Relaxed crystal structures

Li2Hg2Te3 (Imm2), relaxed in r2SCAN+rVV10:
{"group": "Imm2", "cell": {"a": 4.573, "b": 13.769, "c": 6.564}, "sites": [["Te", "2a", 0, 0, 0], ["Te", "4d", 0, 0.3367, -0.0205], ["Hg", "4d", 0, 0.1656, 0.7322], ["Li", "2b", 0, 0.5, 0.7381], ["Li", "2b", 0, 0.5, 0.2514]]}

Li2Hg2Te3 (I-4m2), relaxed in r2SCAN+rVV10:
{"group": "I-4m2", "cell": {"a": 4.621, "c": 19.444}, "sites": [["Te", "2a", 0, 0, 0], ["Te", "4e", 0, 0, 0.3298], ["Hg", "4f", 0, 0.5, 0.0826], ["Li", "2c", 0, 0.5, 0.25], ["Li", "2d", 0, 0.5, 0.75]]}

Li2HgSnTe4 (I-4), relaxed in r2SCAN+rVV10:
{"group": "I-4", "cell": {"a": 6.436, "c": 12.592}, "sites": [["Li", "2a", 0, 0, 0], ["Sn", "2b", 0, 0, 0.5], ["Li", "2c", 0, 0.5, 0.25], ["Hg", "2d", 0, 0.5, 0.75], ["Te", "8g", 0.2427, 0.2578, 0.1248]]}

Li2Hg2Te3 (Imm2), relaxed in r2SCAN+rVV10:
{"group": "Imm2", "cell": {"a": 4.424, "b": 14.825, "c": 6.674}, "sites": [["Te", "2a", 0, 0, 0], ["Te", "4d", 0, 0.3143, -0.0246], ["Hg", "4d", 0, 0.1229, 0.6976], ["Li", "4d", 0, 0.1602, 0.208]]}

Li2Hg2Te3 (Imm2), relaxed in r2SCAN:
{"group": "Imm2", "cell": {"a": 4.605, "b": 13.873, "c": 6.628}, "sites": [["Te", "2a", 0, 0, 0], ["Te", "4d", 0, 0.3364, -0.0143], ["Hg", "4d", 0, 0.1662, 0.7359], ["Li", "2b", 0, 0.5, 0.742], ["Li", "2b", 0, 0.5, 0.2548]]}
